Relaxed crystal structures

ThNF (P4/nmm), relaxed in r2SCAN:
{"group": "P4/nmm", "origin": 2, "cell": {"a": 4.034, "c": 6.032}, "sites": [["Th", "2c", 0.25, 0.25, 0.1934], ["F", "2c", 0.25, 0.25, 0.5954], ["N", "2a", 0.75, 0.25, 0]]}

ThO2 (P4/nmm), relaxed in r2SCAN:
{"group": "P4/nmm", "origin": 2, "cell": {"a": 3.753, "c": 5.946}, "sites": [["Th", "2c", 0.25, 0.25, 0.2388], ["O", "2c", 0.25, 0.25, 0.6247], ["O", "2a", 0.75, 0.25, 0]]}
